Relaxed structures from a DFT study of the 30° Shockley partial in BAs (F-43m)

They can include metastable forms and reference structures, such as a clean host or a free molecule. Learned potentials proposed many of the starting structures, and made any amorphous part.

A clean dipole's atoms and cell (142 As and 142 B atoms, net moment 1 μB), relaxed in r2SCAN:
284
Lattice="18.0604 -16.5772 0.8165 17.0077 16.5772 -0.9284 0 0 6.7669" pbc="T T T"
As 9.238 7.958 -0.436
B 11.2 8.636 -0.354
B 22.884 8.604 -0.397
As 22.888 10.669 -0.377
As 13.143 5.139 -0.292
As 19.013 5.169 -0.259
B 15.101 5.837 -0.266
B 20.951 5.866 -0.305
As 15.104 7.914 -0.289
As 20.94 7.925 -0.327
B 17.058 8.608 -0.284
As 11.219 10.724 -0.346
As 17.083 10.681 -0.272
B 13.192 11.386 -0.287
B 19.037 11.373 -0.287
As 17.117 2.407 -0.173
B 19.053 3.105 -0.194
As 19.098 13.446 -0.238
B 15.218 14.142 -0.208
B 17.224 0.344 -0.06
As 21.168 -0.315 -0.02
B 23.101 0.402 -0.046
As 13.533 -3.136 0.134
B 15.449 -2.423 0.079
B 21.332 -2.369 0.109
B 10.052 -0.834 0.06
As 23.386 -5.798 0.231
As 11.665 -5.901 0.295
B 25.347 -5.083 0.3
As 25.363 -2.973 0.259
B 9.699 -2.404 0.325
B 7.812 -5.212 0.472
As 7.802 -3.132 0.508
B 27.38 -2.331 0.496
As 31.305 -3.121 0.579
B 4.051 -2.451 0.661
As 33.402 -0.35 0.709
As 27.538 -0.245 0.688
B 31.47 0.357 0.732
As 4.285 -0.373 0.789
B 2.306 0.344 0.83
As 31.568 2.435 0.892
B 4.311 3.113 1.001
B 27.719 3.119 1.042
As 27.726 5.18 1.093
As 8.204 2.325 1.17
As 25.792 2.397 1.241
B 6.288 5.894 1.152
As 10.205 5.138 1.309
B 23.863 5.852 1.273
As 23.851 7.911 1.27
B 21.935 11.358 1.343
B 10.16 3.033 1.352
B 21.96 3.129 1.447
As 16.087 5.155 1.438
As 21.924 5.183 1.38
B 12.162 5.841 1.377
B 18.034 5.852 1.429
As 12.173 7.928 1.354
As 18.028 7.919 1.406
B 14.133 8.611 1.395
B 19.973 8.611 1.376
As 14.159 10.687 1.407
As 19.99 10.677 1.39
B 16.12 11.375 1.426
As 14.168 2.387 1.49
As 20.04 2.424 1.509
B 16.12 3.086 1.5
As 16.179 13.446 1.471
B 18.14 14.14 1.47
B 14.276 0.327 1.622
B 20.165 0.364 1.642
As 12.336 -0.417 1.651
As 18.232 -0.342 1.655
As 24.132 -0.187 1.688
As 20.405 -14.144 1.777
B 16.509 -13.442 1.799
B 18.489 -10.677 1.85
B 16.505 -5.173 1.844
As 16.442 -3.106 1.782
As 22.36 -3.022 1.836
B 12.552 -2.462 1.825
B 18.377 -2.403 1.764
As 16.538 -11.376 1.856
As 22.393 -11.379 1.879
B 12.661 -10.702 1.94
As 18.495 -8.604 1.868
B 14.597 -7.942 1.901
B 20.448 -7.903 1.882
As 14.57 -5.879 1.885
As 20.434 -5.823 1.861
B 22.392 -5.112 1.898
B 24.345 -2.276 1.887
As 12.657 -8.64 1.966
As 24.362 -8.592 1.967
B 26.32 -7.905 2.046
As 26.331 -5.803 2.027
B 10.684 -5.234 2.007
As 10.66 -3.171 1.975
B 8.782 -7.993 2.098
As 8.77 -5.944 2.115
B 28.304 -5.143 2.15
As 28.347 -3.056 2.197
As 4.971 -3.151 2.332
B 6.897 -2.458 2.288
B 30.345 -2.416 2.273
As 30.483 -0.343 2.397
B 28.548 0.371 2.428
B 34.399 0.353 2.412
As 1.271 -0.35 2.494
B 5.261 0.332 2.545
B 30.617 3.136 2.615
As 5.287 2.424 2.698
As 28.681 2.436 2.68
As 7.233 -0.454 2.818
B 7.262 3.092 2.816
B 26.767 5.866 2.817
As 7.267 5.191 2.866
As 24.84 5.178 2.941
As 9.239 7.958 2.947
B 24.861 3.107 2.97
B 9.229 5.857 2.968
B 11.2 8.637 3.029
B 22.879 8.589 2.986
As 22.884 10.644 3.004
As 11.22 10.725 3.038
As 11.164 2.319 3.095
As 22.932 2.454 3.141
B 13.14 3.042 3.148
As 13.139 5.134 3.09
As 19.012 5.167 3.125
B 15.099 5.834 3.117
B 20.949 5.862 3.078
As 15.102 7.912 3.094
As 20.937 7.918 3.056
B 17.056 8.606 3.099
As 17.08 10.679 3.111
B 13.193 11.387 3.097
B 19.032 11.371 3.096
As 19.083 13.441 3.145
As 17.119 2.406 3.211
B 19.053 3.104 3.189
B 15.223 14.142 3.175
As 15.292 -0.362 3.336
B 11.178 0.215 3.277
B 17.229 0.344 3.322
B 23.1 0.403 3.338
B 9.845 -0.809 3.404
As 21.168 -0.315 3.364
As 17.472 -14.14 3.47
B 19.431 -13.442 3.477
As 19.46 -11.37 3.534
As 17.492 -5.853 3.541
B 19.437 -5.149 3.538
As 13.536 -3.138 3.518
As 19.381 -3.082 3.477
B 15.451 -2.423 3.461
B 21.331 -2.368 3.493
As 13.629 -11.383 3.606
B 15.572 -10.687 3.563
B 21.418 -10.678 3.567
As 15.573 -8.623 3.583
As 21.428 -8.595 3.582
B 17.516 -7.921 3.56
B 23.383 -7.89 3.638
As 23.385 -5.798 3.614
B 13.591 -5.2 3.582
As 25.362 -2.973 3.643
B 11.684 -7.96 3.68
As 11.663 -5.898 3.68
B 25.347 -5.083 3.684
B 9.68 -2.434 3.7
As 9.749 -8.655 3.77
B 7.823 -5.299 3.842
As 7.822 -3.274 3.88
B 27.379 -2.331 3.879
As 31.308 -3.12 3.962
B 4.02 -2.445 4.044
As 33.413 -0.35 4.093
As 27.537 -0.245 4.072
B 31.477 0.355 4.117
As 4.17 -0.357 4.17
B 2.239 0.356 4.209
As 31.569 2.434 4.275
B 4.306 3.121 4.39
B 27.719 3.119 4.424
As 27.726 5.18 4.474
B 6.289 5.891 4.535
As 8.207 2.448 4.57
As 25.793 2.397 4.624
B 10.186 3.04 4.738
As 10.209 5.15 4.694
B 23.863 5.854 4.659
As 12.173 7.93 4.737
As 23.852 7.914 4.658
B 21.93 11.348 4.719
B 21.96 3.13 4.831
As 16.087 5.154 4.822
As 21.924 5.184 4.764
B 12.168 5.843 4.761
B 18.033 5.851 4.813
As 18.026 7.917 4.789
B 14.134 8.612 4.779
B 19.971 8.608 4.759
As 14.159 10.688 4.791
As 19.987 10.672 4.772
B 16.121 11.375 4.81
As 14.168 2.387 4.871
As 20.04 2.424 4.893
B 16.119 3.086 4.882
As 16.179 13.446 4.858
B 18.141 14.14 4.858
As 12.342 -0.412 5.003
As 18.231 -0.342 5.04
B 14.278 0.327 4.995
B 20.165 0.364 5.027
B 18.377 -2.403 5.149
As 24.132 -0.188 5.071
As 20.393 -14.138 5.161
B 16.511 -13.444 5.183
As 16.539 -11.377 5.24
B 18.49 -10.68 5.233
As 20.434 -5.824 5.245
B 16.505 -5.172 5.228
As 16.442 -3.106 5.166
As 22.36 -3.023 5.22
B 12.555 -2.456 5.203
As 22.39 -11.376 5.265
B 12.661 -10.702 5.322
As 12.657 -8.641 5.349
As 18.496 -8.605 5.251
As 24.362 -8.593 5.35
B 14.596 -7.943 5.285
B 20.449 -7.904 5.265
As 14.57 -5.879 5.268
B 22.392 -5.112 5.281
As 10.662 -3.158 5.349
B 24.344 -2.276 5.27
B 26.32 -7.906 5.429
As 26.331 -5.803 5.41
B 10.684 -5.225 5.395
As 7.174 -0.469 5.384
B 8.781 -7.986 5.496
As 8.768 -5.934 5.52
B 28.304 -5.143 5.533
As 28.347 -3.056 5.58
B 6.892 -2.516 5.579
As 4.962 -3.166 5.695
B 30.345 -2.416 5.656
As 30.482 -0.342 5.779
B 5.253 0.305 5.842
B 28.548 0.372 5.811
B 34.401 0.352 5.81
As 1.275 -0.351 5.894
B 30.616 3.136 5.998
As 5.29 2.408 6.07
As 28.681 2.438 6.063
B 7.257 3.097 6.234
B 26.769 5.858 6.199
As 7.264 5.195 6.251
As 24.841 5.174 6.325
B 24.861 3.105 6.354
B 9.228 5.855 6.354
As 11.178 2.336 6.488
As 22.933 2.453 6.524
B 13.149 3.05 6.531
As 15.284 -0.362 6.72
B 11.262 0.247 6.65
As 17.472 -14.14 6.857
B 19.431 -13.443 6.865
As 19.46 -11.37 6.921
B 15.572 -10.687 6.946
B 17.516 -7.921 6.943
As 17.492 -5.853 6.924
B 19.437 -5.15 6.922
As 19.381 -3.083 6.861
As 13.629 -11.383 6.989
B 21.418 -10.676 6.952
As 15.572 -8.623 6.966
As 21.428 -8.594 6.967
B 23.384 -7.891 7.022
B 13.591 -5.199 6.965
B 11.685 -7.963 7.062
As 9.753 -8.667 7.153
